Relaxed structures: Fm-3m Ba2MgWO6(110) on F-43m CdTe(110)

2 cells of Ba2MgWO6(110) on 3 of CdTe(110), with [001] along [1-1-2]; the film is strained by −1.0% and −1.0% in the plane and +0.8% along its normal. The learned potential PET-MAD placed the film on the substrate, for up to three pairs of terminations. DFT then relaxed up to 6 Å on each side of the interface, with the rest of the substrate held and the rest of the film rigid, and the same atoms of each slab alone.

The interface (28 Ba, 30 Cd, 14 Mg, 84 O, 30 Te and 14 W atoms), relaxed in r2SCAN+rVV10:
200
Lattice="4.6152 6.5269 0 -9.2304 6.5269 0 0 0 56" pbc="T T F"
Te -4.618 5.041 6.617
Te -0.002 5.041 6.617
Te -4.618 11.568 6.617
Cd -2.311 3.733 7.424
Cd 2.304 3.733 7.424
Cd -2.311 10.26 7.424
Cd -4.616 6.459 9.037
Cd -0.001 6.459 9.037
Cd -4.616 12.986 9.037
Te -6.926 8.105 9.166
Te -2.31 8.105 9.166
Te 2.305 8.106 9.166
Cd -2.308 3.264 11.428
Cd 2.308 3.264 11.428
Te -4.615 4.895 11.428
Te 0 4.895 11.428
Cd -2.308 9.79 11.428
Te -4.615 11.422 11.428
Cd 0 0 13.736
Te -2.308 1.632 13.736
Cd -4.615 6.527 13.736
Cd 0 6.527 13.736
Te -6.923 8.159 13.736
Te -2.308 8.159 13.736
Cd -2.308 3.264 16.043
Cd 2.308 3.264 16.043
Te -4.615 4.895 16.043
Te 0 4.895 16.043
Cd -2.308 9.79 16.043
Te -4.615 11.422 16.043
Cd 0 0 18.351
Te -2.308 1.632 18.351
Cd -4.615 6.527 18.351
Cd 0 6.527 18.351
Te -6.923 8.159 18.351
Te -2.308 8.159 18.351
Cd -2.308 3.264 20.658
Cd 2.308 3.263 20.658
Te -4.615 4.895 20.658
Te 0 4.895 20.658
Cd -2.308 9.79 20.658
Te -4.615 11.422 20.658
Cd 0 0 22.966
Te -2.308 1.632 22.966
Cd -4.615 6.527 22.966
Cd 0 6.527 22.966
Te -6.923 8.159 22.966
Te -2.308 8.159 22.966
Te -0.126 4.549 25.004
Cd -6.657 10.09 25.011
Te -4.66 4.884 25.302
Cd -2.393 9.789 25.348
Cd -2.558 3.054 25.389
Te -4.435 11.744 25.448
Cd -0.299 6.625 26.718
Cd 0.227 1.068 27.378
Te -6.48 8.692 27.373
Te 2.02 7.82 27.529
Cd -4.66 6.545 27.571
Te -2.289 8.191 27.857
O -4.561 5.258 29.412
O 0.04 1.801 29.564
O -2.124 3.576 29.621
O -6.92 6.645 29.622
Ba 0.184 9.287 30.649
W -5.698 5.921 30.732
W -1.035 2.708 30.751
O 0.166 4.285 30.834
Ba -2.265 5.87 30.825
O -4.573 7.552 30.836
O 2.428 7.616 30.895
Ba -6.883 9.099 30.858
O -2.148 10.808 30.857
Ba -4.466 12.553 30.92
Mg 1.284 5.95 31.122
Mg -3.337 9.167 31.056
O -4.514 5.105 32.148
O 0.116 1.891 32.237
O -2.1 3.451 32.259
O 2.513 5.063 32.318
O -6.743 6.689 32.258
O 0.02 6.808 32.279
O -2.132 8.316 32.31
O -4.569 10.066 32.29
Mg -3.336 4.287 33.673
Ba 0.09 4.251 33.7
O -2.14 5.997 33.715
Ba -4.521 7.497 33.685
Mg -7.946 7.563 33.712
W -1.031 7.568 33.718
Ba 2.469 7.626 33.694
O 0.074 9.122 33.709
O -6.734 9.256 33.733
W -5.635 10.815 33.739
Ba -2.135 10.859 33.685
O -4.531 12.383 33.721
O 0.089 6.77 35.047
O 2.486 5.078 35.069
O -2.138 8.345 35.064
O -4.514 10.032 35.059
O 0.075 1.881 35.22
O -2.125 3.445 35.221
O -4.54 5.144 35.22
O -6.74 6.708 35.221
W -1.025 2.663 36.593
O 0.08 4.236 36.592
W -5.641 5.926 36.593
Ba -2.178 5.93 36.594
Mg 1.282 5.926 36.594
O -4.535 7.5 36.592
O 2.486 7.616 36.592
Ba -6.793 9.194 36.594
Mg -3.333 9.19 36.594
Ba 0.128 9.186 36.594
O -2.129 10.879 36.592
Ba -4.488 12.45 36.594
O 0.072 1.88 37.966
O -2.12 3.444 37.969
O -4.543 5.143 37.966
O -6.735 6.708 37.969
O 2.49 5.077 38.098
O 0.075 6.776 38.096
O -2.125 8.34 38.098
O -4.541 10.039 38.096
Mg -3.333 4.294 39.471
Ba 0.128 4.291 39.471
O -2.129 5.984 39.469
Mg -7.948 7.558 39.471
Ba -4.488 7.555 39.471
W -1.025 7.558 39.47
Ba 2.438 7.562 39.471
O 0.08 9.132 39.468
O -6.744 9.248 39.469
W -5.641 10.822 39.47
Ba -2.178 10.825 39.471
O -4.535 12.395 39.468
O 2.496 5.076 40.846
O 0.072 6.775 40.843
O -2.12 8.339 40.846
O -4.543 10.038 40.843
O 0.075 1.881 40.973
O -2.125 3.445 40.975
O -4.54 5.144 40.973
O -6.74 6.708 40.975
W -1.025 2.663 42.347
O 0.08 4.236 42.345
W -5.641 5.926 42.347
Ba -2.178 5.93 42.348
Mg 1.282 5.926 42.347
O -4.535 7.5 42.345
O 2.486 7.616 42.346
Ba -6.793 9.194 42.348
Mg -3.333 9.19 42.347
Ba 0.128 9.186 42.347
O -2.129 10.879 42.346
Ba -4.488 12.45 42.347
O 0.072 1.88 43.72
O -2.12 3.444 43.723
O -4.543 5.143 43.72
O -6.735 6.708 43.723
O 0.075 6.776 43.85
O -4.541 10.039 43.85
O 2.49 5.077 43.852
O -2.125 8.34 43.852
Mg -3.333 4.295 45.246
O -2.133 5.997 45.213
Mg -7.949 7.559 45.246
W -1.025 7.559 45.194
O 0.083 9.12 45.216
O -6.748 9.26 45.213
W -5.64 10.822 45.194
O -4.532 12.383 45.216
Ba 0.084 4.231 45.255
Ba -4.532 7.494 45.255
Ba 2.484 7.625 45.257
Ba -2.131 10.888 45.257
O 2.522 5.049 46.626
O 0.046 6.797 46.619
O -2.093 8.312 46.626
O -4.57 10.06 46.619
O 0.083 1.88 46.719
O -2.133 3.448 46.722
O -4.532 5.143 46.719
O -6.748 6.711 46.722
Mg 1.284 5.927 47.8
Mg -3.332 9.191 47.8
O 0.13 4.299 48.14
Ba -2.27 5.797 48.088
O -4.485 7.563 48.14
O 2.432 7.557 48.141
Ba -6.885 9.06 48.088
Ba 0.224 9.321 48.09
O -2.183 10.821 48.141
Ba -4.391 12.585 48.09
W -1.024 2.666 48.277
W -5.64 5.929 48.277
O 0.126 1.851 49.379
O -2.173 3.476 49.384
O -4.489 5.114 49.379
O -6.788 6.74 49.384

The strained slab of Fm-3m Ba2MgWO6(110) alone (28 Ba, 14 Mg, 84 O and 14 W atoms), relaxed in r2SCAN+rVV10:
140
Lattice="4.6152 6.5269 0 -9.2304 6.5269 0 0 0 33.6" pbc="T T F"
O 0.125 1.854 6.874
O -2.168 3.475 6.874
O -4.49 5.117 6.874
O -6.783 6.739 6.874
W -1.021 2.665 7.978
W -5.637 5.928 7.978
O 0.134 4.299 8.127
O -4.481 7.562 8.127
O 2.438 7.557 8.127
O -2.178 10.82 8.127
Ba -2.261 5.807 8.184
Ba -6.876 9.07 8.183
Ba 0.219 9.312 8.183
Ba -4.397 12.576 8.183
Mg 1.286 5.928 8.473
Mg -3.329 9.191 8.473
O 0.089 1.88 9.545
O -2.132 3.45 9.546
O -4.526 5.143 9.545
O -6.747 6.713 9.546
O 2.525 5.052 9.637
O 0.047 6.803 9.637
O -2.09 8.315 9.637
O -4.568 10.067 9.637
Ba 0.081 4.224 11.004
Mg -3.33 4.296 11.019
Ba -4.534 7.487 11.004
Mg -7.945 7.56 11.019
Ba 2.491 7.632 11.004
Ba -2.124 10.895 11.004
O -2.127 5.996 11.052
W -1.022 7.559 11.073
O 0.084 9.123 11.051
O -6.743 9.26 11.052
W -5.637 10.823 11.073
O -4.531 12.386 11.051
O 2.479 5.083 12.396
O 0.093 6.772 12.395
O -2.136 8.347 12.396
O -4.522 10.036 12.395
O 0.078 1.882 12.551
O -2.122 3.446 12.553
O -4.538 5.145 12.551
O -6.737 6.71 12.553
W -1.022 2.664 13.925
O 0.083 4.238 13.923
W -5.638 5.928 13.925
Ba -2.175 5.932 13.926
Mg 1.285 5.928 13.925
O -4.532 7.501 13.923
O 2.489 7.617 13.924
Ba -6.79 9.195 13.926
Mg -3.33 9.191 13.925
Ba 0.13 9.188 13.925
O -2.126 10.881 13.924
Ba -4.485 12.451 13.925
O 0.075 1.881 15.298
O -2.117 3.446 15.3
O -4.54 5.145 15.298
O -6.732 6.709 15.3
O 2.493 5.078 15.43
O 0.078 6.777 15.428
O -2.122 8.342 15.43
O -4.538 10.041 15.428
Mg -3.33 4.296 16.802
Ba 0.13 4.293 16.802
O -2.126 5.986 16.8
Mg -7.945 7.559 16.802
Ba -4.485 7.556 16.802
W -1.022 7.559 16.801
Ba 2.44 7.563 16.802
O 0.083 9.133 16.8
O -6.741 9.249 16.8
W -5.638 10.823 16.801
Ba -2.175 10.827 16.802
O -4.532 12.397 16.8
O 2.498 5.077 18.177
O 0.075 6.776 18.174
O -2.117 8.341 18.177
O -4.54 10.04 18.174
O 0.078 1.882 18.305
O -2.122 3.446 18.306
O -4.538 5.145 18.305
O -6.737 6.71 18.306
W -1.022 2.664 19.678
O 0.083 4.238 19.677
W -5.638 5.928 19.678
Ba -2.175 5.932 19.679
Mg 1.285 5.928 19.679
O -4.532 7.501 19.677
O 2.489 7.617 19.677
Ba -6.79 9.195 19.679
Mg -3.33 9.191 19.679
Ba 0.13 9.188 19.679
O -2.126 10.881 19.677
Ba -4.485 12.451 19.679
O 0.075 1.881 21.051
O -2.117 3.446 21.054
O -4.54 5.145 21.051
O -6.732 6.709 21.054
O 2.493 5.078 21.183
O 0.078 6.777 21.181
O -2.122 8.342 21.183
O -4.538 10.041 21.181
O -2.13 5.998 22.545
W -1.022 7.56 22.525
O 0.086 9.122 22.547
O -6.745 9.262 22.545
W -5.637 10.824 22.525
O -4.53 12.385 22.547
Ba 0.087 4.232 22.587
Mg -3.33 4.297 22.578
Ba -4.529 7.496 22.587
Mg -7.946 7.56 22.578
Ba 2.487 7.626 22.588
Ba -2.129 10.89 22.588
O 0.086 1.881 24.05
O -4.529 5.144 24.05
O 2.525 5.05 23.957
O 0.049 6.798 23.951
O -2.09 8.314 23.957
O -4.567 10.062 23.951
O -2.13 3.449 24.054
O -6.745 6.713 24.054
Mg 1.287 5.928 25.131
Mg -3.329 9.192 25.131
Ba -2.267 5.799 25.42
Ba -6.882 9.062 25.42
Ba 0.227 9.323 25.421
Ba -4.389 12.586 25.421
O 0.133 4.301 25.471
O -4.482 7.564 25.471
O 2.435 7.559 25.472
O -2.18 10.822 25.472
W -1.021 2.667 25.608
W -5.637 5.931 25.608
O 0.129 1.852 26.71
O -2.17 3.478 26.715
O -4.486 5.116 26.71
O -6.785 6.741 26.715
